Relaxed structures: amorphous Zr59Ta31Sc10 oxide

A learned potential made each cell by melting and quenching, and DFT then relaxed it at 0 K.

A cell of the glass, with its volume free (O69Sc4Ta10Zr19), relaxed in r2SCAN+rVV10:
102
Lattice="10.8918 0 0 0 10.8918 0 0 0 10.8918" pbc="T T T"
Zr 0.963 1.449 0.243
O 7.452 6.561 0.317
O 10.253 2.949 0.374
O 1.673 5.468 0.405
O 8.478 0.752 0.541
O 9.455 5.203 0.582
Zr 9.479 7.355 0.579
O 1.949 3.163 0.875
O 3.741 6.576 0.929
O 7.137 8.974 0.954
O 2.205 8.621 1.074
Zr 5.638 7.429 1.2
Sc 7.476 4.724 1.406
Zr 3.669 10.161 1.46
Zr 3.522 4.638 1.646
Zr 0.316 4.509 1.727
O 3.952 1.225 1.814
O 0.128 0.85 1.926
O 7.158 2.819 2.009
O 6.244 0.057 2.091
Zr 9.274 1.648 2.141
O 5.645 5.443 2.126
O 9.238 8.457 2.228
O 10.545 6.389 2.378
O 4.68 8.643 2.549
Ta 5.563 1.855 2.605
Ta 7.474 9.407 2.798
O 7.079 7.383 2.95
O 9.947 3.553 2.993
O 1.986 4.609 3.111
O 4.411 3.436 3.168
O 8.655 10.854 3.173
O 8.061 5.157 3.361
Zr 9.12 6.946 3.746
O 3.385 10.345 3.785
O 1.654 1.808 4.063
O 5.954 1.449 4.328
Zr 6.117 5.646 4.302
O 6.298 9.416 4.354
O 9.089 1.887 4.499
O 4.578 7.003 4.578
O 8.746 8.833 4.613
Zr 2.666 3.422 4.692
Ta 8.926 3.759 4.745
Ta 4.426 8.866 4.678
O 0.507 10.401 4.798
O 10.066 5.521 5.009
Ta 2.195 0.341 5.108
Zr 9.494 10.776 5.102
O 7.05 3.854 5.181
O 7.346 6.735 5.449
O 3.646 1.775 5.569
O 4.529 4.459 5.66
O 2.8 9.107 5.846
Sc 5.474 2.562 5.881
Zr 7.287 8.661 6.188
O 7.587 10.869 6.169
O 1.382 3.369 6.298
O 2.285 5.804 6.286
O 9.655 3.575 6.513
O 5.313 9.189 6.461
Zr 0.291 5.044 6.676
O 9.774 0.793 6.945
O 1.635 0.684 6.959
O 9.153 8.928 7.119
Sc 2.157 7.769 7.23
Ta 3.903 5.375 7.371
O 4.217 7.235 7.447
O 0.255 6.89 7.467
O 6.472 2.187 7.63
Ta 7.944 0.953 7.767
Zr 0.263 2.045 7.838
O 6.869 7.846 8.09
O 0.823 9.261 8.135
O 3.897 3.598 8.191
O 5.853 5.179 8.151
O 4.109 10.654 8.347
Ta 10.186 8.239 8.495
Zr 4.94 8.874 8.621
O 0.253 4.124 8.663
O 8.971 2.312 8.784
O 7.176 10.532 8.84
Zr 2.208 10.725 8.836
O 2.69 5.833 8.907
O 8.904 6.095 8.906
O 1.975 2.12 9.174
Ta 6.964 6.323 9.225
O 2.887 8.479 9.22
O 0.148 0.655 9.4
Zr 5.564 3.206 9.403
Zr 9.372 4.075 9.719
Sc 2.37 3.974 9.755
O 5.416 7.205 9.996
O 9.08 8.668 9.969
O 7.246 4.268 10.114
O 0.343 7.412 10.265
O 5.83 1.641 10.51
Ta 2.251 7.301 10.702
O 4.269 3.985 10.77
O 4.918 9.608 10.825
O 2.382 0.021 10.862
Zr 6.83 10.822 10.862

A cell of the glass, with its volume free (O66Sc2Ta10Zr19), relaxed in r2SCAN+rVV10:
97
Lattice="10.806 0 0 0 10.806 0 0 0 10.806" pbc="T T T"
Zr 5.17 1.524 0.054
Ta 0.971 7.235 0.084
O 4.818 5.452 0.305
O 7.394 6.92 0.32
O 1.647 0.669 0.416
Zr 7.09 9.022 0.404
O 8.731 10.524 0.356
O 2.203 5.501 0.456
Zr 0.247 4.301 0.554
O 3.614 2.887 0.704
O 10.193 2.469 0.937
O 7.025 2.158 1.04
O 8.92 4.772 0.966
O 1.845 8.497 1.187
O 5.588 8.301 1.607
O 0.079 6.207 1.739
O 8.705 8.284 1.947
Ta 2.009 10.251 1.901
O 3.848 10.342 1.905
Ta 8.441 6.277 1.968
Zr 4.894 6.467 2.095
O 5.019 1.73 2.228
O 6.986 10.388 2.24
O 10.776 10.71 2.255
O 1.272 3.728 2.374
Ta 9.003 10.118 2.51
Zr 3.311 2.977 2.705
O 6.714 5.9 2.66
O 8.769 1.294 3.011
Ta 6.825 1.696 2.968
Zr 0.023 1.986 2.987
O 4.341 4.694 3.049
O 2.001 1.277 3.131
Zr 5.212 9.579 3.286
O 3.991 7.76 3.48
Zr 0.401 5.497 3.697
O 9.096 5.848 3.727
O 1.812 9.453 3.653
O 7.043 3.261 3.961
O 10.256 3.617 4.074
O 2.227 5.769 4.332
O 6.583 8.322 4.253
O 9.151 9.651 4.287
O 6.141 0.591 4.377
O 4.069 2.584 4.503
O 0.354 7.373 4.665
Sc 5.367 4.341 4.834
Zr 2.448 7.713 4.825
O 4 10.288 4.847
Sc 1.948 0.203 5.024
O 0.103 1.165 5.069
Zr 8.693 4.158 5.265
O 7.156 5.342 5.471
O 4.975 6.194 5.737
Ta 6.803 7.254 5.704
Ta 4.69 1.178 5.756
Zr 10.139 8.77 5.794
O 1.377 9.366 6.113
O 8.607 7.513 6.249
O 5.465 2.979 6.367
O 3.016 1.078 6.505
O 10.043 5.025 6.458
O 8.385 2.659 6.696
O 2.982 7.372 6.83
Zr 10.06 1.458 6.943
O 5.879 8.194 7.045
O 9.52 10.327 7.085
O 5.888 0.639 7.179
Ta 4.555 6.42 7.701
O 0.89 2.065 7.832
O 10.658 8.098 7.824
O 5.952 5.036 7.915
Zr 6.553 2.795 8.045
Zr 9.892 6.235 8.043
Zr 2.081 8.898 8.021
O 3.866 9.59 8.293
Zr 5.795 9.862 8.44
O 3.367 5.118 8.506
O 8.118 6.321 8.659
O 1.008 10.409 8.927
O 9.595 1.104 9.061
O 5.328 7.148 9.233
O 7.673 9.173 9.171
Zr 9.641 9.816 9.178
O 3.593 1.327 9.349
O 6.787 1.295 9.419
Ta 1.772 1.383 9.43
O 7.948 3.651 9.41
O 2.109 7.506 9.461
O 5.237 3.362 9.674
Zr 6.737 5.486 9.786
O 10.797 5.67 9.811
O 1.602 3.295 10.058
Ta 3.423 4.369 10.253
O 10.333 8.323 10.444
Zr 8.541 2.001 10.524
O 5.563 10.233 10.482

A cell of the glass, with its volume free (O69Sc4Ta10Zr19), relaxed in r2SCAN+rVV10:
102
Lattice="11.0248 0 0 0 11.0248 0 0 0 11.0248" pbc="T T T"
Zr 3.807 7.907 0.136
Zr 9.551 0.217 0.211
O 2.074 1.876 0.343
Zr 9.039 7.591 0.325
O 0.669 10.784 0.258
O 7.306 2.998 0.627
O 5.48 9.027 0.729
O 7.126 6.625 0.848
O 5.692 0.616 0.927
O 8.283 9.558 0.949
O 10.893 8.521 1.015
Sc 3.055 3.524 1.064
O 9.345 4.462 1.211
O 3.206 9.832 1.455
Zr 1.879 0.469 1.88
O 8.739 0.997 1.913
Zr 5.689 5.705 1.931
O 4.044 7.109 2.014
Ta 4.941 10.433 2.096
O 9.485 6.932 2.232
O 4.699 3.948 2.349
Ta 7.764 2.732 2.505
O 0.282 1.145 2.903
O 2.339 2.733 2.852
O 7.278 4.574 3.006
Zr 0.045 8.11 2.993
O 3.873 0.671 3.188
O 0.45 4.946 3.238
O 6.312 9.804 3.245
O 1.192 9.859 3.179
Zr 9.41 5.221 3.285
Zr 8.074 10.702 3.296
O 9.398 3.088 3.389
O 6.787 1.549 3.502
O 9.702 9.482 3.606
O 1.766 7.319 3.702
Sc 0.412 2.976 3.825
O 5.7 6.603 3.804
O 3.187 5.311 4.04
Zr 3.72 7.39 4.022
Zr 3.782 3.463 4.167
O 3.997 9.354 4.274
Zr 0.026 10.855 4.531
O 8.279 6.37 4.704
O 8.984 0.454 4.895
O 10.645 7.018 4.899
Zr 1.317 5.692 5.063
Ta 3.782 0.029 5.153
O 1.837 3.658 5.367
O 10.208 4.557 5.356
Ta 6.544 5.916 5.4
O 0.075 1.755 5.489
O 5.593 4.299 5.525
O 1.996 0.046 5.584
O 3.754 1.953 5.595
O 3.015 6.706 6.018
Ta 9.593 6.082 6.332
O 5.654 7.246 6.388
O 10.726 10.161 6.441
O 7.94 2.48 6.562
Zr 1.741 2.027 6.727
O 4.702 10.725 6.743
Zr 9.374 1.268 6.762
O 7.82 5.339 6.89
O 9.108 7.788 7.194
O 0.273 5.925 7.3
Sc 6.633 3.593 7.413
O 3.315 8.78 7.516
Ta 4.073 7.075 7.578
O 8.645 10.731 7.845
Ta 9.91 9.314 7.879
O 0.061 1.76 8.041
O 2.163 3.34 8.244
O 2.569 0.738 8.268
O 5.394 5.426 8.327
O 5.156 2.675 8.401
O 0.721 8.83 8.468
Ta 3.753 10.401 8.484
O 2.883 5.998 8.595
O 7.579 3.154 9.234
Sc 3.873 4.136 9.15
Zr 0.927 5.851 9.332
O 4.964 7.944 9.312
O 5.31 10.99 9.44
O 10.641 4.254 9.563
O 7.625 8.165 9.744
Zr 0.917 2.586 9.778
Zr 6.463 6.44 9.823
O 8.334 5.595 9.932
O 9.926 9.655 9.884
O 10.551 7.129 10.01
O 2.796 9.564 10.004
Zr 6.066 1.971 10.138
O 7.788 0.557 10.274
Ta 0.845 8.982 10.357
Ta 8.925 3.87 10.527
Zr 6.781 9.838 10.452
O 2.002 4.385 10.559
O 10.062 2.117 10.681
O 1.892 7.33 10.747
O 4.526 3.115 10.797
O 4.803 5.914 10.982

A cell of the glass, with its volume free (O70Sc3Ta11Zr19), relaxed in r2SCAN+rVV10:
103
Lattice="11.0436 0 0 0 11.0436 0 0 0 11.0436" pbc="T T T"
O 6.319 4.465 0.17
O 8.071 6.636 0.17
Ta 3.397 6.562 0.253
O 3.698 10.297 0.337
O 1.716 5.746 0.425
O 8.738 3.522 0.486
O 7.422 9.038 0.5
Ta 4.884 3.594 1.04
Zr 1.528 3.813 1.082
O 9.861 0.666 1.359
O 1.2 10.379 1.383
O 5.753 10.909 1.491
O 4.277 5.378 1.631
O 3.354 7.82 1.658
Zr 7.82 10.886 1.702
Ta 8.408 7.659 1.821
O 3.187 2.845 1.982
O 11.016 3.278 2.112
O 9.399 9.31 2.183
Sc 4.21 9.799 2.222
O 5.836 3.057 2.536
O 9.517 6.409 2.57
Zr 9.073 3.368 2.657
Ta 10.977 10.714 2.706
O 8.018 1.596 2.833
O 6.942 7.494 2.911
O 2.125 5.267 2.992
Zr 3.799 6.537 3.367
O 0.81 1.129 3.618
O 7.116 10.215 3.56
O 7.697 4.545 3.652
O 3.218 10.745 3.673
Sc 2.851 1.804 3.829
O 0.742 9.316 3.816
O 4.569 8.495 3.967
O 10.298 4.493 4.215
Ta 5.876 3.786 4.36
O 5.32 5.628 4.386
O 9.734 10.852 4.41
O 2.341 7.301 4.534
O 4.038 3.456 4.57
Zr 1.05 5.413 4.609
Zr 8.938 5.992 4.652
Zr 7.807 0.731 4.758
Zr 6.506 8.576 4.776
O 5.942 1.637 4.95
O 9.015 2.505 4.92
O 1.559 3.26 4.947
O 8.504 8.029 4.904
Zr 2.609 9.233 5.101
O 10.758 6.887 5.243
Zr 10.98 2.18 5.3
Zr 10.354 8.933 5.276
O 3.233 1.418 5.826
O 6.768 10.274 6.07
O 6.472 3.791 6.181
O 2.267 5.306 6.243
Sc 3.096 3.381 6.409
O 6.146 7.409 6.383
O 0.992 9.512 6.389
O 8.323 5.366 6.459
Zr 5.001 0.851 6.624
O 4 10.089 6.634
O 8.067 1.264 6.832
O 0.292 1.095 6.885
O 10.564 3.715 6.881
O 3.001 7.901 7.015
O 9.489 9.745 6.953
Zr 8.469 3.267 7.082
Zr 6.367 5.662 7.243
O 4.501 2.527 7.782
O 4.363 5.268 7.767
Ta 2.755 6.247 7.839
Ta 7.796 10.492 7.822
Zr 0.004 10.638 8.047
O 1.999 3.269 8.292
O 6.181 0.317 8.454
Zr 3.524 9.322 8.486
O 7.249 3.962 8.642
O 1.077 5.761 8.581
O 7.58 8.847 8.682
O 9.466 2.739 8.837
Ta 0.009 4.161 8.773
O 9.134 0.065 9.017
O 6.978 6.331 9.057
O 1.644 9.741 9.094
O 3.586 0.497 9.168
O 9.621 5.279 9.339
Ta 3.425 2.615 9.407
O 3.142 7.353 9.506
O 5.24 9.208 9.592
O 0.2 0.667 9.859
Ta 6.687 7.922 10.142
Ta 7.94 4.805 10.229
Zr 5.459 0.168 10.516
Zr 9.492 1.578 10.485
O 0.264 3.42 10.472
O 3.599 4.265 10.453
Zr 1.938 0.033 10.707
O 4.966 2.139 10.745
O 2.257 2.015 10.845
O 7.556 0.81 10.931
O 5.279 7 10.945

A cell of the glass, with its volume free (O65Sc3Ta9Zr19), relaxed in r2SCAN+rVV10:
96
Lattice="10.5475 0 0 0 10.5475 0 0 0 10.5475" pbc="T T T"
O 0.599 2.004 0.11
O 7.252 5.767 0.089
O 10.14 9.463 0.052
O 1.564 7.269 0.256
O 6.342 2.466 0.609
O 5.03 4.593 0.809
O 4.471 0.357 0.907
O 5.12 7.661 0.885
O 8.761 1.266 1.048
Ta 6.957 4.246 1.239
Ta 9.965 2.79 1.34
O 0.293 4.465 1.525
Sc 8.569 9.92 1.513
Zr 4.462 2.595 1.735
Zr 1.857 5.563 1.701
O 9.896 6.972 1.668
O 7.585 8.134 1.879
O 2.78 8.927 1.947
O 8.375 3.565 2.497
O 2.915 4.005 2.481
O 2.829 1.514 2.592
O 10.308 9.773 2.632
Ta 3.869 10.376 2.65
O 6.997 5.774 2.652
Ta 5.742 7.397 2.729
O 5.841 3.551 2.907
O 0.122 2.05 2.998
Ta 8.69 6.96 3.204
O 7.943 0.073 3.373
O 5.198 1.059 3.438
Sc 1.243 8.65 3.361
O 5.293 9.151 3.368
O 1.918 6.725 3.473
O 4.443 6.433 3.59
Zr 1.951 2.852 3.914
Zr 9.822 0.493 4.126
Zr 7.251 3.791 4.311
O 0.574 4.377 4.33
O 7.121 7.63 4.318
O 2.682 10.05 4.251
O 10.003 7.574 4.364
O 8.643 5.462 4.478
Zr 6.486 0.154 4.762
O 0.502 9.612 5.084
Zr 3.07 6.324 5.168
O 2.901 4.301 5.26
O 6.481 2.13 5.428
O 0.637 1.534 5.51
O 2.981 1.774 5.5
O 8.95 3.202 5.489
O 8.588 0.53 5.818
Ta 10.076 4.86 5.769
O 6.424 4.762 5.884
Ta 2.074 0.055 6.047
O 4.77 6.897 6.171
O 2.67 8.307 6.19
O 5.729 9.41 6.177
Zr 6.994 6.857 6.303
O 0.825 6.261 6.476
O 8.525 8.193 6.613
Zr 10.425 8.244 6.567
Zr 9.592 1.837 6.962
Zr 2.41 3.16 6.983
O 8.632 5.633 7.104
Zr 6.191 3.074 7.231
O 0.312 3.678 7.152
Ta 4.419 8.506 7.32
O 3.565 10.361 7.304
O 0.625 10.153 7.382
O 2.957 4.934 7.834
O 4.243 2.785 7.856
O 8.082 2.973 8.055
O 6.159 7.505 8.095
O 1.908 1.586 8.161
O 6.051 1.295 8.576
O 6.12 4.582 8.637
O 0.474 7.912 8.559
O 3.311 7.456 8.716
O 9.352 0.938 8.77
Zr 1.681 6.194 8.76
Zr 8.369 5.088 9.064
Zr 4.059 0.841 9.167
O 4.904 9.338 9.21
Zr 0.688 0.363 9.446
Zr 4.251 4.308 9.486
O 10.309 5.635 9.549
O 8.472 7.466 9.479
Zr 7.642 1.495 9.812
O 2.476 10.164 9.888
Zr 6.592 8.182 9.994
O 3.719 2.541 10.32
Ta 10.154 7.594 10.331
O 2.592 5.135 10.354
O 7.343 9.998 10.353
O 8.552 3.562 10.526
Sc 3.326 8.503 10.531

A cell of the glass, with its volume free (O69Sc4Ta10Zr19), relaxed in r2SCAN+rVV10:
102
Lattice="10.8787 0 0 0 10.8787 0 0 0 10.8787" pbc="T T T"
O 1.863 1.054 0.009
Zr 8.6 10.63 0.041
O 9.283 8.501 0.054
O 8.348 5.389 0.173
O 6.486 10.425 0.238
O 9.258 2.963 0.702
O 2.932 5.33 0.707
O 6.412 2.492 0.957
O 4.351 0.934 1.206
Zr 0.259 2.09 1.16
O 1.431 9.254 1.313
Ta 2.73 10.765 1.303
O 5.927 5.255 1.386
O 0.793 6.831 1.413
Zr 7.731 3.938 1.558
Zr 10.282 8.328 1.898
O 9.705 10.349 1.883
O 0.957 3.855 2.157
Ta 1.919 5.451 2.318
O 1.515 0.792 2.424
O 8.554 7.369 2.417
Zr 5.54 1.68 2.74
O 3.257 6.965 2.801
O 7.629 1.434 3.136
O 10.393 2.002 3.11
O 3.541 9.92 3.093
Sc 5.143 5.424 3.238
O 8.766 4.261 3.254
O 6.067 3.514 3.408
O 5.689 7.684 3.38
O 3.27 4.54 3.529
Zr 10.852 0.08 3.659
O 3.671 1.953 3.838
O 10.773 8.817 3.804
O 0.792 5.854 3.925
Sc 10.675 3.867 3.974
Ta 7.614 7.443 4.035
Ta 3.963 8.249 3.961
O 7.689 9.368 4.199
O 5.635 0.414 4.383
O 6.768 5.683 4.358
Ta 7.587 0.343 4.684
Zr 7.659 3.719 4.934
O 9.158 6.717 4.896
O 2.255 8.386 5.03
O 1.357 0.506 5.144
O 9.553 0.502 5.144
Zr 3.432 0.265 5.238
Ta 3.266 3.307 5.15
Zr 0.387 7.362 5.255
O 1.369 3.256 5.39
O 9.613 3.182 5.522
O 4.597 9.387 5.598
O 4.276 6.907 5.653
O 4.714 4.324 5.845
O 7.225 1.947 5.911
O 7.046 7.499 6.194
Zr 10.871 1.727 6.422
O 3.607 1.85 6.354
O 10.68 5.695 6.451
O 7.501 4.796 6.633
O 9.897 8.371 6.592
O 7.521 10.512 6.571
Zr 5.666 5.821 6.907
Zr 3.193 8.17 6.929
Sc 6.154 9.17 6.898
Zr 8.794 6.383 6.971
O 1.45 7.245 7.23
O 2.885 10.149 7.245
O 0.199 10.637 7.538
Ta 7.39 1.139 7.849
O 9.23 1.787 7.76
O 2.149 4.399 8.002
O 4.894 8.163 8.124
O 1.206 1.897 8.157
Ta 0.686 5.536 8.217
O 6.068 2.385 8.286
Ta 10.282 9.118 8.284
O 7.388 6.49 8.51
O 10.013 4.518 8.596
O 4.852 5.473 8.631
O 5.98 10.565 8.566
Zr 1.959 0.079 8.845
O 9.822 7.133 8.762
O 8.698 9.899 8.908
O 3.636 1.29 9.157
O 1.033 9.083 9.415
Zr 2.506 3.009 9.464
Sc 9.725 2.73 9.552
O 1.337 6.402 9.734
O 7.743 1.397 9.804
Zr 5.32 9.127 10.036
Zr 5.508 1.673 10.148
Ta 8.262 6.957 10.13
O 0.768 3.321 10.418
O 4.33 3.442 10.366
O 10.219 0.881 10.477
O 3.342 9.786 10.488
Zr 4.74 5.491 10.632
O 6.623 7.693 10.645
O 4.069 7.45 10.676
Zr 2.096 7.815 10.848
